Relaxed structures from a DFT study of the reaction Si2H6* → SiH3SiH2* + H* on Ir(111) precovered with 3.1 acac per nm²

They can include metastable forms and reference structures, such as a clean host or a free molecule. Learned potentials proposed many of the starting structures, and made any amorphous part.

A slab (C25H35Ir150O10), relaxed in rev-vdW-DF2 with the first 100 atoms held:
220
Lattice="13.643 0 0 -6.8215 11.8152 0 0 0 30" pbc="T T F"
Ir 1.364 0.788 6
Ir 4.093 0.788 6
Ir 6.821 0.788 6
Ir 9.55 0.788 6
Ir 12.279 0.788 6
Ir 0 3.151 6
Ir 2.729 3.151 6
Ir 5.457 3.151 6
Ir 8.186 3.151 6
Ir 10.914 3.151 6
Ir -1.364 5.514 6
Ir 1.364 5.514 6
Ir 4.093 5.514 6
Ir 6.822 5.514 6
Ir 9.55 5.514 6
Ir -2.729 7.877 6
Ir 0 7.877 6
Ir 2.729 7.877 6
Ir 5.457 7.877 6
Ir 8.186 7.877 6
Ir -4.093 10.24 6
Ir -1.364 10.24 6
Ir 1.364 10.24 6
Ir 4.093 10.24 6
Ir 6.822 10.24 6
Ir 0 0 8.228
Ir 2.729 0 8.228
Ir 5.457 0 8.228
Ir 8.186 0 8.228
Ir 10.914 0 8.228
Ir -1.364 2.363 8.228
Ir 1.364 2.363 8.228
Ir 4.093 2.363 8.228
Ir 6.822 2.363 8.228
Ir 9.55 2.363 8.228
Ir -2.729 4.726 8.228
Ir 0 4.726 8.228
Ir 2.729 4.726 8.228
Ir 5.457 4.726 8.228
Ir 8.186 4.726 8.228
Ir -4.093 7.089 8.228
Ir -1.364 7.089 8.228
Ir 1.364 7.089 8.228
Ir 4.093 7.089 8.228
Ir 6.821 7.089 8.228
Ir -5.457 9.452 8.228
Ir -2.729 9.452 8.228
Ir 0 9.452 8.228
Ir 2.729 9.452 8.228
Ir 5.457 9.452 8.228
Ir 0 1.575 10.456
Ir 2.729 1.575 10.456
Ir 5.457 1.575 10.456
Ir 8.186 1.575 10.456
Ir 10.914 1.575 10.456
Ir -1.364 3.938 10.456
Ir 1.364 3.938 10.456
Ir 4.093 3.938 10.456
Ir 6.822 3.938 10.456
Ir 9.55 3.938 10.456
Ir -2.729 6.301 10.456
Ir 0 6.301 10.456
Ir 2.729 6.301 10.456
Ir 5.457 6.301 10.456
Ir 8.186 6.301 10.456
Ir -4.093 8.665 10.456
Ir -1.364 8.665 10.456
Ir 1.364 8.665 10.456
Ir 4.093 8.665 10.456
Ir 6.821 8.665 10.456
Ir -5.457 11.027 10.456
Ir -2.729 11.027 10.456
Ir 0 11.027 10.456
Ir 2.729 11.027 10.456
Ir 5.457 11.027 10.456
Ir 1.364 0.788 12.684
Ir 4.093 0.788 12.684
Ir 6.821 0.788 12.684
Ir 9.55 0.788 12.684
Ir 12.279 0.788 12.684
Ir 0 3.151 12.684
Ir 2.729 3.151 12.684
Ir 5.457 3.151 12.684
Ir 8.186 3.151 12.684
Ir 10.914 3.151 12.684
Ir -1.364 5.514 12.684
Ir 1.364 5.514 12.684
Ir 4.093 5.514 12.684
Ir 6.822 5.514 12.684
Ir 9.55 5.514 12.684
Ir -2.729 7.877 12.684
Ir 0 7.877 12.684
Ir 2.729 7.877 12.684
Ir 5.457 7.877 12.684
Ir 8.186 7.877 12.684
Ir -4.093 10.24 12.684
Ir -1.364 10.24 12.684
Ir 1.364 10.24 12.684
Ir 4.093 10.24 12.684
Ir 6.822 10.24 12.684
Ir 2.719 0.004 14.936
Ir 5.434 0 14.94
Ir 13.632 0.002 14.89
Ir 1.362 2.385 14.924
Ir 6.801 2.361 14.928
Ir 9.548 2.354 14.879
Ir 12.269 2.352 14.881
Ir -2.729 4.737 14.865
Ir 0.001 4.74 14.895
Ir 2.715 4.728 14.946
Ir 5.442 4.712 14.901
Ir 8.17 4.716 14.887
Ir -4.086 7.103 14.881
Ir 1.364 7.082 14.941
Ir 4.087 7.086 14.908
Ir 6.823 7.095 14.889
Ir -2.71 9.449 14.93
Ir 0.019 9.444 14.92
Ir -5.455 9.458 14.913
Ir 2.738 9.461 14.898
Ir 5.47 9.467 14.925
Ir 1.375 11.811 14.899
Ir 4.096 11.799 14.91
Ir 4.069 2.356 14.95
Ir -1.336 7.097 14.961
Ir -1.433 3.916 17.022
Ir 5.466 6.326 17.04
Ir 8.211 6.27 17.032
Ir -5.487 10.996 17.045
Ir -0.049 1.603 17.065
Ir 2.681 1.579 17.126
Ir 5.467 1.576 17.113
Ir 8.217 1.604 17.058
Ir 10.88 1.569 17.062
Ir 9.559 3.938 17.064
Ir 1.352 3.958 17.108
Ir 6.856 3.954 17.124
Ir -2.752 6.272 17.064
Ir 2.777 6.318 17.117
Ir -4.096 8.635 17.118
Ir 6.824 8.633 17.127
Ir -1.334 8.668 17.141
Ir 1.408 8.673 17.066
Ir 4.143 8.702 17.064
Ir -2.749 11.016 17.12
Ir 0.006 11.059 17.077
Ir 4.119 3.938 17.17
Ir 2.697 11.039 17.232
Ir -0.038 6.266 17.338
Ir 5.47 11.059 17.295
O 1.751 9.009 19.044
O -5.829 10.969 19.021
C -0.082 1.276 19.124
C 1.809 10.393 19.132
C 0.352 10.935 19.126
O 5.32 1.578 19.215
O 1.001 4.175 19.153
O 2.807 6.461 19.232
C -4.128 8.749 19.219
C 6.568 11.547 19.184
O 2.306 1.657 19.267
C 4.346 3.797 19.286
O 6.686 4.383 19.261
C 0.047 5.12 19.267
O -1.129 9.016 19.279
O -3.095 10.934 19.251
C 0.421 6.533 19.398
O 7.151 8.244 19.358
H -3.238 8.165 19.537
H 7.141 0.1 19.627
H -0.951 1.746 19.605
H -1.636 3.768 19.625
C 5.517 4.64 19.68
C 1.166 1.701 19.797
H 3.435 4.166 19.777
C 8.313 8.074 19.789
C -0.53 9.975 19.822
C -3.82 10.089 19.82
C 4.726 2.47 19.856
C 1.777 6.761 19.881
H -0.33 7.133 19.915
C -1.202 4.699 20.022
H -1.974 5.48 19.974
H 9.631 0.096 20.306
H 5.639 6.669 20.346
H 3.606 10.306 20.253
C 2.647 10.824 20.313
H 5.7 9.991 20.424
H 8.48 6.074 20.468
C 5.937 11.062 20.476
H 5.035 11.636 20.705
C 5.38 5.679 20.756
C 8.515 7.087 20.911
H -0.917 4.532 21.08
H 4.367 5.709 21.164
C 1.104 2.078 21.256
C 4.62 2.25 21.342
C 1.955 7.142 21.325
C -0.696 10.122 21.309
C -4.14 10.31 21.274
H 2.166 10.541 21.269
H 6.653 11.22 21.305
H -4.159 7.218 21.409
H 4.253 1.234 21.539
H 1.755 2.939 21.453
H 2.911 7.661 21.467
H -5.189 10.057 21.476
H -1.234 11.063 21.508
H 0.077 2.314 21.557
H 6.101 5.447 21.556
H 7.698 7.16 21.641
H -3.948 11.353 21.551
H 1.128 7.776 21.666
H -1.255 9.277 21.732
H 5.63 2.337 21.778
H 3.965 2.985 21.825
H 0.284 10.207 21.8
H 1.451 1.228 21.869
H 1.95 6.223 21.939
H -3.511 9.652 21.896
